Relaxed structures from a DFT study of an O vacancy near the interface of amorphous HfO2 on amorphous InGa3Zn2O8

They can include metastable forms and reference structures, such as a clean host or a free molecule. Learned potentials proposed many of the starting structures, and made any amorphous part.

A periodic cell (Ga30Hf40In10O159Zn20, charge -1, net moment 1 μB), relaxed in HSE06:
259
Lattice="11 0 0 0 11 0 0 0 25.96" pbc="T T T"
Ga 0.89 4.847 0.154
O 0.615 1.338 0.425
O 4.543 5.665 0.648
Ga 1.823 9.355 0.617
O 3.308 8.247 0.719
O 10.351 5.898 0.896
O 0.292 8.291 0.921
Zn 4.864 1.866 1.026
In 9.782 2.437 1.123
O 7.765 9.901 1.272
O 1.853 5.554 1.61
Zn 7.388 0.805 1.73
O 7.2 5.841 1.7
Zn 7.032 7.947 1.809
In 9.8 9.731 1.92
Ga 4.647 10.017 2.015
O 1.185 10.406 2.024
O 3.223 2.008 2.142
O 6.278 2.682 2.109
Zn 5.719 4.587 2.076
Ga 1.448 1.304 2.163
Ga 0.536 6.806 2.245
O 0.663 3.047 2.397
In 3.51 6.801 2.38
O 8.961 7.725 2.411
O 9.382 0.838 2.468
O 8.962 3.752 2.556
Ga 8.898 5.65 2.58
Zn 2.655 3.861 2.681
O 5.224 8.094 2.82
O 5.939 0.188 3.06
O 1.782 7.903 3.056
O 4.235 4.961 3.337
O 10.637 5.811 3.517
O 3.534 10.181 3.55
Zn 7.583 2.892 3.616
Zn 4.145 1.06 3.748
Ga 1.721 9.694 3.738
Ga 0.19 4.088 3.888
O 10.18 9.656 4.027
O 1.226 0.767 4.105
O 8.241 6.013 4.357
In 10.125 0.784 4.527
O 1.93 4.303 4.542
In 8.985 7.967 4.555
Ga 6.813 10.675 4.562
Ga 5.379 7.909 4.685
O 7.049 8.891 4.716
O 3.466 6.94 4.883
O 8.079 1 5.001
O 10.285 2.975 5.034
O 6.606 3.579 5.079
Ga 3.484 5.093 5.147
O 3.708 2.024 5.28
Ga 7.197 5.202 5.576
O 1.614 9.281 5.558
O 5.889 6.466 5.687
O 5.9 0.275 6.035
In 1.931 1.318 6.038
Zn 5.092 2.938 6.193
Ga 2.766 8.034 6.165
O 4.566 8.714 6.363
O 9.722 7.927 6.488
O 10.84 0.357 6.583
Zn 0.009 9.352 6.656
Ga 7.494 1.16 6.809
Ga 10.445 3.417 6.807
O 4.089 4.568 6.833
Ga 4.747 10.399 7.131
O 1.075 2.715 7.32
O 7.908 5.217 7.302
O 10.516 5.168 7.294
O 3.028 0.03 7.386
Zn 5.664 7.252 7.397
O 9.105 2.341 7.604
O 6.334 2.366 7.599
Ga 9.118 6.624 7.634
O 2.03 7.448 7.732
O 8.317 10.788 7.827
Ga 9.944 0.64 8.235
O 7.393 7.67 8.248
Zn 0.921 5.9 8.275
O 5.767 10.416 8.649
In 7.699 3.638 8.704
O 0.391 9.84 8.673
Ga 4.218 4.686 8.769
O 4.546 6.671 8.884
Ga 7.447 9.437 8.868
Ga 2.192 10.364 8.895
Zn 1.768 2.678 9.038
Zn 5.479 1.556 9.193
O 3.771 2.894 9.16
O 10.197 6.908 9.23
Ga 2.854 7.408 9.458
O 6.008 4.642 9.615
O 2.366 5.482 9.609
O 3.448 9.201 9.584
O 1.956 0.796 9.986
Ga 10.721 8.699 10.008
O 9.913 1.021 10.075
O 7.186 2.068 10.105
O 8.948 9.337 10.146
In 6.325 6.663 10.18
O 8.873 4.167 10.484
O 6.423 8.845 10.5
O 1.339 7.853 10.614
Ga 9.553 5.884 10.691
Ga 4.866 9.912 10.66
O 4.853 0.733 10.806
O 1.112 3.164 10.781
Ga 8.303 0.939 11.022
Zn 0.494 0.46 11.161
In 3.327 2.014 11.199
O 8.141 6.866 11.193
Ga 1.836 4.83 11.393
Zn 7.225 3.483 11.565
O 3.514 4.03 11.717
O 10.977 5.35 11.705
Ga 7.95 8.81 11.684
O 5.082 6.687 11.864
O 0.09 9.621 11.869
In 10.267 3.146 12.016
O 7.698 10.69 12.224
O 4.501 9.393 12.375
O 8.341 2.101 12.524
Ga 4.729 5.07 12.51
Ga 1.125 8.059 12.495
O 2.098 6.345 12.832
O 2.821 0.978 12.93
O 10.995 1.312 12.859
O 6.21 4.116 12.989
Zn 5.673 8.08 13.166
O 1.282 3.755 13.363
O 10.586 7.428 13.425
O 7.575 8.262 13.374
Zn 10.353 10.422 13.465
Zn 3.432 10.237 13.613
O 9.704 4.199 13.805
Hf 0.238 5.534 13.865
Hf 7.414 0.81 14.077
Hf 1.584 1.987 14.092
O 2.104 8.63 14.06
O 4.278 5.248 14.361
Zn 8.913 7.489 14.51
O 5.733 2.015 14.706
Hf 3.164 6.924 14.689
O 8.892 10.673 14.744
Hf 5.688 4.003 15.035
O 4.905 7.939 14.954
O 0.456 10.706 15.082
O 8.494 2.128 15.339
O 6.096 10.61 15.267
O 1.645 5.69 15.364
O 3.067 2.482 15.495
O 3.258 10.606 15.518
O 7.283 5.042 15.596
O 10.057 5.943 15.617
O 0.469 2.098 15.788
Hf 9.098 4.095 15.784
Hf 9.936 0.819 16.111
Hf 4.593 0.976 16.096
O 7.941 7.879 16.139
Hf 1.562 9.436 16.141
Hf 6.149 8.844 16.397
O 2.706 7.669 16.59
O 10.982 8.088 16.719
O 5.388 3.918 17.028
O 10.936 4.075 17.023
Hf 0.652 6.177 17.067
Hf 1.828 2.956 17.152
O 5.471 7.16 17.535
O 10.051 10.361 17.52
O 5.933 1.185 17.603
O 8.426 4.243 17.705
Hf 9.111 8.467 17.727
Hf 6.828 5.589 17.788
O 3.477 1.834 17.877
O 9.515 1.801 17.897
O 4.914 9.683 17.895
O 7.452 9.655 17.894
O 2.099 10.09 17.892
O 2.151 4.796 18.003
Hf 3.679 8.04 18.409
O 1.037 1.774 18.59
O 8.228 6.809 18.656
Hf 5.259 2.813 18.79
Hf 10.044 3.611 18.883
O 10.741 5.716 18.901
O 1.643 7.469 18.959
Hf 6.365 10.902 19.18
Hf 10.03 0.387 19.267
Hf 2.637 0.477 19.312
O 6.039 4.74 19.4
O 10.12 8.389 19.526
O 3.815 6.424 19.655
O 6.884 2.069 19.797
Hf 1.76 5.582 19.906
O 4.599 0.908 19.971
O 3.232 9.382 20.053
O 8.308 10.77 20.098
O 8.834 4.482 20.241
O 0.736 10.747 20.192
O 0.7 3.869 20.339
O 4.143 3.416 20.399
Hf 9.44 6.463 20.423
O 9.834 2.048 20.474
Hf 0.956 8.723 20.456
O 6.081 9.696 20.886
O 2.341 1.567 21.14
Hf 4.73 5.288 21.154
Hf 7.615 3.206 21.282
O 0.397 6.775 21.251
O 8.007 7.627 21.281
Hf 0.541 2.258 21.536
O 2.639 5.56 21.721
Hf 4.335 8.979 21.824
Hf 8.003 9.573 21.767
O 6.633 4.856 21.94
O 10.151 9.4 21.905
Hf 4.203 2.009 21.965
O 5.268 7.138 21.981
O 2.271 8.411 22.094
O 9.133 5.673 22.442
O 6.222 2.086 22.512
O 4.199 10.926 22.479
O 8.706 2.783 22.936
O 4.255 3.948 22.857
Hf 7.23 6.612 22.927
Hf 1.637 6.749 23.048
O 0.471 3.405 23.146
O 0.401 0.867 23.265
O 8.523 10.771 23.419
O 7.145 8.646 23.451
Hf 10.507 10.127 23.662
Hf 9.661 4.356 23.864
O 3.181 1.708 23.958
O 0.43 8.275 24.012
O 4.267 8.903 23.958
O 3.122 6.293 24.326
Hf 7.133 2.175 24.413
O 0.317 5.791 24.448
O 5.81 5.914 24.413
Hf 3.984 10.861 24.453
Hf 1.282 2.112 24.689
O 8.51 6.557 24.695
O 6.001 0.272 24.82
Hf 4.156 4.433 24.765
O 8.003 3.936 25
Hf 7.454 9.854 25.139
O 2.136 10.448 25.158
Hf 4.603 7.417 25.302
O 9.484 9.333 25.32
O 5.419 2.938 25.371
O 2.329 3.785 25.444
Hf 10.209 7.358 25.354
O 10.677 3.5 25.53
Zn 7.209 5.498 25.798
O 8.229 1.309 25.893
O 6.277 8.319 25.936

A periodic cell (Ga60Hf80In20O319Zn40, charge +2), relaxed in HSE06:
519
Lattice="11 11 0 -11 11 0 0 0 25.96" pbc="T T T"
O -4.684 8.373 -0.002
O 6.313 8.372 0.064
Ga 0.842 4.84 0.222
Ga 0.816 15.909 0.189
O 0.563 1.289 0.378
O 0.422 12.275 0.423
Ga -9.216 9.355 0.539
Ga 1.731 9.368 0.586
O -6.692 11.025 0.626
O 4.395 16.866 0.586
O 0.749 7.842 0.682
O 3.662 9.294 0.705
Zn 4.41 13.223 0.679
O 4.272 6.13 0.845
O 0.501 19.056 0.816
O -7.553 8.519 0.855
O -0.76 5.833 0.996
Zn -6.233 12.938 1.003
O -0.766 16.867 0.963
In -1.292 2.385 1.132
In -1.361 13.469 1.094
O -3.323 9.99 1.302
O 7.702 10.02 1.36
Zn 7.03 11.913 1.588
Zn -3.79 11.845 1.689
O 1.784 16.484 1.695
O 1.783 5.356 1.791
O -3.902 5.736 1.788
Zn -3.959 7.893 1.773
Zn 7.075 7.919 1.785
In 9.752 9.838 1.847
O -3.922 16.769 1.816
In -1.317 9.9 1.884
Ga -6.543 9.761 2.046
O -9.98 10.335 1.958
O 0.901 10.317 1.965
Ga -9.646 12.23 2.135
O 3.007 12.958 2.093
O 5.793 13.358 2.12
Ga 1.264 12.267 2.167
O -7.888 12.944 2.158
O -4.73 13.488 2.233
Ga 0.566 6.749 2.258
O -1.993 7.808 2.297
Ga 0.533 17.786 2.273
O -2.026 18.779 2.328
O 0.509 2.939 2.408
Ga 4.371 9.592 2.417
O 0.516 14.018 2.389
In 3.519 17.669 2.357
O -2.187 3.69 2.547
Ga -2.107 5.597 2.486
Ga -2.125 16.661 2.516
O 9.374 11.855 2.594
O -1.786 11.957 2.622
O -2.064 14.777 2.606
Zn 2.567 3.7 2.726
In 3.457 6.527 2.712
Zn 2.524 14.794 2.677
Zn 5.99 15.241 2.683
O -5.812 8.034 2.839
Zn -5.015 15.344 2.755
O 5.69 10.864 2.85
O -5.264 10.973 2.929
O 1.84 7.922 2.99
O 5.108 7.972 3.023
O 1.802 18.827 3.093
O 4.179 15.799 3.343
O 4.187 4.67 3.482
O -7.655 10.161 3.47
Zn 4.286 12.275 3.457
O -0.367 5.792 3.558
O 3.224 10.332 3.566
O -0.426 16.861 3.576
Ga -9.443 9.6 3.73
Zn -6.915 11.99 3.69
Ga 1.457 9.669 3.77
Zn -3.124 13.61 3.771
Ga 0.107 4.034 3.858
Ga 0.03 15.063 3.852
O -0.748 9.645 3.998
O -0.652 20.561 3.959
O -9.812 11.725 4.114
O 1.078 11.762 4.097
Zn 8.208 13.749 4.127
O -2.755 6.06 4.26
Ga 6.793 10.638 4.291
O -2.837 17.101 4.3
Ga -4.291 10.586 4.393
In -1.964 7.96 4.485
In -1.82 18.891 4.5
O 1.783 3.936 4.645
O 7.209 8.9 4.639
In 10.133 11.616 4.598
O 1.787 15.181 4.56
Ga -5.609 7.827 4.68
O -3.941 8.837 4.675
In -0.959 11.739 4.666
O 6.618 14.679 4.747
Ga 5.661 7.889 4.783
O -4.391 14.66 4.819
O 3.117 6.532 4.938
O 3.45 17.779 4.877
O -0.935 2.996 5.034
O 8.017 11.858 5.032
O -3.044 11.835 5.085
O 3.783 13.113 5.09
O -0.891 13.982 5.053
Ga 3.383 15.932 5.119
O -7.242 13.095 5.192
Ga 3.33 4.733 5.263
Ga -3.745 5.225 5.5
O 1.534 9.136 5.562
Ga -3.736 16.181 5.552
O 1.592 20.192 5.571
O -5.076 6.423 5.692
O 5.861 6.364 5.7
O 5.693 11.121 5.695
O -5.351 11.169 5.793
In 2.032 12.393 5.878
In -9.018 12.384 5.956
Zn 5.202 13.944 6.04
Ga 2.655 7.825 6.083
Zn -5.756 13.879 6.087
Ga 2.715 18.894 6.101
O 4.499 8.537 6.229
O -6.479 8.595 6.321
O -1.317 7.927 6.457
O -1.269 18.916 6.49
O -0.133 0.341 6.602
O -0.141 11.349 6.623
Zn -0.002 9.326 6.74
Ga -0.494 3.458 6.8
Ga -0.469 14.443 6.796
O 4.127 15.482 6.779
Zn 0.063 20.304 6.758
O 4.153 4.411 6.886
Ga 4.624 10.255 6.914
Ga 7.113 11.639 6.867
Ga -3.862 11.652 6.908
Ga -6.371 10.286 7.032
O -2.996 5.124 7.188
O -0.389 5.22 7.204
O 1.202 13.751 7.199
O -3.02 16.13 7.248
O -0.409 16.209 7.219
O 1.149 2.746 7.262
O -8.008 11.033 7.344
O 3.001 11.009 7.269
Zn 5.62 7.111 7.42
Zn -5.335 7.201 7.389
O 6.388 13.243 7.423
O -4.581 13.243 7.5
Ga -1.827 6.572 7.583
Ga -1.836 17.571 7.61
O -1.712 2.443 7.727
O 2.048 7.391 7.75
O 2.043 18.394 7.723
O -2.567 10.66 7.798
O 8.415 10.664 7.76
O -1.669 13.454 7.785
O -3.59 7.569 8.245
O 7.39 7.57 8.201
O 5.958 10.466 8.176
Ga -1.08 11.72 8.218
Ga 9.898 11.722 8.181
Zn 0.93 5.873 8.348
O -5.016 10.49 8.266
Zn 0.93 16.875 8.323
In -3.268 3.547 8.616
O 0.455 9.745 8.675
In -3.248 14.538 8.672
Ga 4.231 15.646 8.706
O 0.455 20.75 8.683
Ga 4.22 4.607 8.801
Ga 7.499 9.333 8.809
Ga 2.222 10.336 8.824
O -6.445 6.618 8.863
O 4.549 6.607 8.916
Ga -3.473 9.338 8.856
Ga -8.782 10.33 8.878
Zn 1.767 2.615 9.015
Zn 1.769 13.637 8.97
Zn 5.425 12.6 9.092
O 3.789 13.861 9.12
O -0.787 6.858 9.221
Zn -5.546 12.575 9.156
O -7.215 13.817 9.187
O -0.793 17.859 9.237
Ga 2.876 18.372 9.435
Ga 2.869 7.376 9.453
O -7.455 9.175 9.474
O 3.525 9.182 9.474
O -4.954 15.585 9.53
O 6.05 15.598 9.459
O 2.392 5.422 9.618
O 2.384 16.442 9.598
O 1.949 11.768 9.904
Ga -0.234 8.665 10.033
O -9.049 11.753 9.963
O 9.877 11.931 10.037
O 7.148 13.019 10.023
Ga -0.252 19.663 10.027
In -4.655 6.601 10.142
O 8.953 9.259 10.117
O -1.116 11.921 10.076
O -3.837 13.019 10.091
In 6.327 6.597 10.181
O -2.024 9.243 10.161
O -2.14 4.148 10.436
O -4.581 8.875 10.414
O 6.397 8.878 10.376
O -2.146 15.147 10.494
O 1.399 7.829 10.62
O 4.791 11.636 10.611
O 1.403 18.845 10.607
O 1.111 3.117 10.74
Ga -1.454 5.856 10.692
Ga -6.17 9.82 10.741
Ga 4.817 9.836 10.723
O -6.192 11.621 10.679
O 1.11 14.12 10.708
Ga -1.457 16.857 10.709
Ga -2.71 11.91 11.04
Ga 8.273 11.923 10.988
Zn -10.532 11.422 11.11
Zn 0.503 11.428 11.113
O -2.879 6.833 11.179
In -7.673 12.95 11.206
In 3.315 12.962 11.162
O -2.88 17.852 11.164
Ga 1.848 4.753 11.412
Ga 1.835 15.758 11.385
Zn 7.241 14.473 11.497
Zn -3.769 14.467 11.565
O 3.551 3.984 11.694
O -0.01 5.317 11.677
Ga -3.056 8.783 11.694
Ga 7.927 8.808 11.652
O 3.529 14.981 11.674
O -0.011 16.317 11.686
O -5.9 6.661 11.808
O 5.108 6.651 11.866
O 0.131 9.592 11.869
O 0.092 20.576 11.851
In -0.73 3.133 12.01
In -0.728 14.136 12.033
O -3.308 10.653 12.231
O 7.648 10.675 12.179
O -6.517 9.299 12.418
O 4.515 9.335 12.416
Ga 4.72 5.041 12.545
Ga 1.153 8.028 12.512
O -2.663 13.084 12.519
O 8.341 13.092 12.465
Ga 4.703 16.057 12.488
Ga 1.147 19.018 12.499
O -0.011 1.283 12.79
O 2.13 6.32 12.844
O -0.012 12.284 12.791
O 2.126 17.317 12.839
O -8.173 11.935 12.927
O 2.82 11.932 12.884
O 6.214 15.113 12.898
O -4.776 15.105 12.99
Zn -5.302 7.987 13.198
Zn 5.709 8.011 13.214
O 1.298 3.709 13.306
O 7.606 8.247 13.347
O 1.282 14.7 13.293
O -0.402 7.391 13.394
O -3.403 8.209 13.385
O -0.404 18.379 13.397
Zn -0.601 10.427 13.47
Zn 10.397 10.426 13.454
Zn 3.458 10.223 13.648
Zn -7.545 10.21 13.653
O -1.276 4.192 13.788
O -1.284 15.196 13.818
Hf 0.272 5.513 13.855
Hf 0.271 16.501 13.87
Hf 1.547 1.925 14.097
O 2.11 8.623 14.086
Hf -3.568 11.822 14.117
Hf 7.412 11.79 14.072
Hf 1.556 12.917 14.084
O 2.081 19.619 14.075
O 4.337 16.261 14.341
O 4.318 5.241 14.39
Zn -2.096 7.389 14.55
Zn -2.069 18.465 14.526
Hf 3.183 6.913 14.726
O 8.943 10.69 14.711
O 5.729 13.025 14.666
Hf 3.177 17.92 14.711
O -2.042 10.706 14.751
O -5.272 13.036 14.764
O -6.09 7.95 14.965
O 4.926 7.939 14.982
Hf 5.801 15.03 14.966
O -10.451 10.86 15.057
O 0.586 10.867 15.059
Hf -5.229 15.026 15.068
O -4.875 10.634 15.253
O 6.141 10.628 15.283
O 8.445 13.129 15.321
O 1.668 5.658 15.37
O -2.53 13.143 15.368
O 1.678 16.645 15.379
O -3.611 5.078 15.505
O -7.704 10.567 15.534
O 3.336 10.596 15.535
O -8.016 13.396 15.513
O 3.01 13.417 15.476
O -0.904 5.941 15.596
O -3.638 16.056 15.614
O -0.895 16.945 15.618
O 0.314 2.276 15.705
O 0.355 13.295 15.702
Hf -1.812 4.055 15.79
Hf -1.826 15.086 15.837
Hf -9.451 9.476 16.134
Hf 1.582 9.467 16.141
Hf -1.029 11.889 16.124
Hf 9.927 11.866 16.103
Hf 4.625 12.022 16.1
O -3.067 7.818 16.211
Hf -6.397 11.965 16.152
O -3.032 18.91 16.156
Hf -4.817 8.899 16.417
Hf 6.173 8.859 16.441
O 2.693 7.669 16.604
O 2.661 18.693 16.582
O -0.006 8.129 16.689
O -0.022 19.13 16.707
O 5.456 14.967 16.938
Hf 1.804 3.008 17.14
O -0.043 4.139 17.079
Hf 0.686 6.22 17.073
Hf 1.842 14.04 17.112
O -5.58 15.008 17.064
O -0.023 15.143 17.107
Hf 0.685 17.225 17.08
O -5.528 7.285 17.524
O -0.84 10.413 17.503
O 10.111 10.408 17.509
O 5.494 7.198 17.567
O 5.985 12.243 17.613
O -5.035 12.263 17.63
O -2.555 4.332 17.672
Hf -4.081 5.761 17.652
O -2.532 15.302 17.747
Hf -1.843 8.539 17.751
Hf -4.148 16.617 17.827
Hf -1.865 19.507 17.756
O -1.508 1.864 17.882
O -3.494 9.742 17.885
O 7.496 9.707 17.907
O -6.057 9.828 17.852
O 2.237 10.049 17.874
O -8.808 10.073 17.883
O -7.508 12.911 17.898
O -1.451 12.864 17.914
O 3.552 12.972 17.875
O 2.168 4.84 18.013
O 4.972 9.721 17.962
O 2.195 15.873 18.02
Hf 3.671 8.1 18.441
Hf -7.359 8.238 18.363
O 1.103 12.752 18.446
O 1.028 1.764 18.505
O -2.749 6.894 18.686
Hf 5.334 13.927 18.726
O -2.767 17.866 18.709
Hf -5.733 13.863 18.815
Hf -0.981 3.68 18.899
O -0.26 5.791 18.901
Hf -0.923 14.674 18.946
O -0.246 16.799 18.93
O 1.65 7.528 18.993
O 1.633 18.576 18.997
Hf 6.39 10.946 19.196
Hf -4.563 10.996 19.233
Hf 2.671 11.522 19.247
Hf -0.892 11.442 19.273
Hf -8.345 11.536 19.315
Hf 10.04 11.453 19.258
O 6.055 15.935 19.257
O -4.869 15.75 19.481
O 3.834 17.597 19.539
O -0.869 8.471 19.55
O -0.893 19.456 19.578
O 3.824 6.45 19.657
O -4.092 13.114 19.831
O 6.893 13.185 19.834
Hf 1.756 5.641 19.913
O 4.628 11.928 19.94
Hf 1.787 16.67 19.907
O -6.386 11.976 19.99
O 3.261 9.403 20.118
O -7.73 9.496 20.081
O -10.247 10.798 20.143
O -2.611 10.839 20.123
O 0.837 10.779 20.097
O 8.324 10.829 20.125
O -2.196 4.551 20.241
O 0.692 3.92 20.31
O 0.789 14.93 20.318
O -2.119 15.534 20.325
Hf -1.547 6.521 20.434
O -6.819 14.485 20.447
O -1.158 2.11 20.479
Hf 0.967 8.795 20.531
O -0.993 13.082 20.486
O 4.346 14.547 20.452
Hf -1.566 17.539 20.462
Hf 0.945 19.806 20.502
Hf 4.83 16.543 20.894
O -4.821 9.826 20.964
O 6.089 9.864 21.028
O 2.4 12.63 21.047
O -8.685 12.648 21.114
Hf 4.689 5.374 21.192
O 0.386 6.803 21.266
O -2.897 7.733 21.34
Hf 7.612 14.308 21.334
Hf -3.495 14.361 21.296
O 0.409 17.797 21.271
O -2.968 18.738 21.366
Hf 0.523 2.351 21.564
Hf 0.647 13.361 21.592
O 2.624 5.63 21.742
O 2.788 16.647 21.681
Hf -6.613 9.124 21.836
Hf -2.823 9.67 21.827
Hf 8.059 9.688 21.85
Hf 4.299 12.994 21.817
O -5.649 7.267 21.917
Hf 4.34 9.066 21.886
O -0.654 9.596 21.909
O -4.458 4.915 21.955
O 5.256 7.24 21.996
Hf -6.837 13.037 21.996
O -4.432 15.985 22.049
O -0.796 20.553 21.963
O 2.261 19.481 22.117
O 2.236 8.466 22.191
O -1.925 5.686 22.452
O -6.797 11.02 22.511
O -4.838 13.222 22.528
O -1.903 16.777 22.522
O 6.224 13.139 22.569
O 4.011 11.074 22.698
O -2.388 13.885 22.93
O -6.839 15.001 22.913
O -2.349 2.874 23.014
Hf -3.749 6.697 22.951
Hf -3.777 17.729 22.996
Hf 1.603 17.818 23.029
Hf 1.577 6.777 23.092
O 3.655 14.358 23.137
O 0.386 0.966 23.247
O 0.432 3.511 23.167
O 0.424 14.514 23.184
O 0.618 11.975 23.3
O -3.719 8.711 23.515
O 7.16 8.751 23.54
O -2.247 10.752 23.543
O 8.578 10.818 23.555
Hf -0.238 10.159 23.782
Hf -0.383 21.191 23.77
O 0.137 8.135 23.886
Hf -1.361 15.389 23.881
Hf -1.39 4.457 23.965
O 4.274 8.864 23.959
O -6.714 8.978 23.96
O -7.878 12.736 24.024
O 0.289 19.238 23.954
O 3.107 17.419 24.279
O -5.235 5.99 24.375
O 3.08 6.388 24.392
Hf -3.946 13.248 24.417
Hf 7.094 13.281 24.456
O 0.287 16.837 24.517
O 0.286 5.788 24.567
O 5.735 5.973 24.562
Hf 3.834 10.72 24.626
Hf -7.102 10.889 24.555
Hf 1.223 2.195 24.691
O -4.909 11.333 24.655
Hf 4.023 15.558 24.655
Hf 4.075 4.524 24.755
O -2.523 6.449 24.757
Hf 1.258 13.205 24.838
O -2.593 17.587 24.805
O 1.751 10.115 24.888
O -9.097 10.309 24.952
Hf -3.476 9.996 25.147
O 5.837 11.268 25.08
O -2.952 14.922 25.127
O -2.975 3.92 25.16
Hf 7.461 9.978 25.22
Hf -6.358 7.497 25.312
O 3.118 12.452 25.299
O 5.465 14.246 25.306
Hf -0.862 7.371 25.443
Hf 4.628 7.485 25.409
O -5.608 14.08 25.429
Hf -0.85 18.376 25.393
O 2.302 3.832 25.497
O 2.297 14.918 25.517
O -1.435 20.429 25.527
O -0.357 3.486 25.58
O -1.336 9.419 25.601
O -0.332 14.518 25.571
Zn -4.004 5.401 25.863
O -2.819 12.305 25.888
O 8.146 12.29 25.918
Zn -3.856 16.423 25.898
